Relaxed crystal structures

CrPTe3 (C2/m), relaxed in r2SCAN+rVV10:
{"group": "C2/m", "cell": {"a": 6.884, "b": 11.691, "c": 7.227, "beta": 108.85}, "sites": [["Cr", "4g", 0, 0.3328, 0], ["P", "4i", 0.0516, 0, 0.1626], ["Te", "4i", 0.7059, 0, 0.2512], ["Te", "8j", 0.2676, 0.1825, 0.2437]]}

KCrH3 (Pm-3m), relaxed in r2SCAN+rVV10:
{"group": "Pm-3m", "cell": {"a": 3.869}, "sites": [["K", "1a", 0, 0, 0], ["Cr", "1b", 0.5, 0.5, 0.5], ["H", "3c", 0, 0.5, 0.5]]}

InCrTe3 (R3c), relaxed in r2SCAN+rVV10:
{"group": "R3c", "cell": {"a": 7.155, "c": 19.219}, "sites": [["Cr", "6a", 0, 0, 0], ["In", "6a", 0, 0, 0.295], ["Te", "18b", 0.0476, 0.3504, 0.0724]]}

KCrSe3 (Cmcm), relaxed in r2SCAN+rVV10:
{"group": "Cmcm", "cell": {"a": 3.887, "b": 15.626, "c": 8.053}, "sites": [["K", "4c", 0, 0.251, 0.25], ["Cr", "4a", 0, 0, 0], ["Se", "4c", 0, 0.9094, 0.25], ["Se", "8f", 0, 0.5963, 0.0979]]}

RbCrCl3 (C2/m), relaxed in r2SCAN+rVV10:
{"group": "C2/m", "cell": {"a": 12.072, "b": 6.929, "c": 6.122, "beta": 92.18}, "sites": [["Rb", "4i", 0.3335, 0, 0.7587], ["Cr", "2a", 0, 0, 0], ["Cr", "2c", 0, 0, 0.5], ["Cl", "4i", 0.1676, 0, 0.3112], ["Cl", "8j", 0.919, 0.243, 0.2214]]}

RbCrI3 (C2/c), relaxed in r2SCAN+rVV10:
{"group": "C2/c", "cell": {"a": 7.938, "b": 13.638, "c": 7.01, "beta": 95.19}, "sites": [["Rb", "4e", 0, 0.6724, 0.25], ["Cr", "4a", 0, 0, 0], ["I", "4e", 0, 0.16, 0.25], ["I", "8f", 0.2555, 0.9156, 0.3149]]}
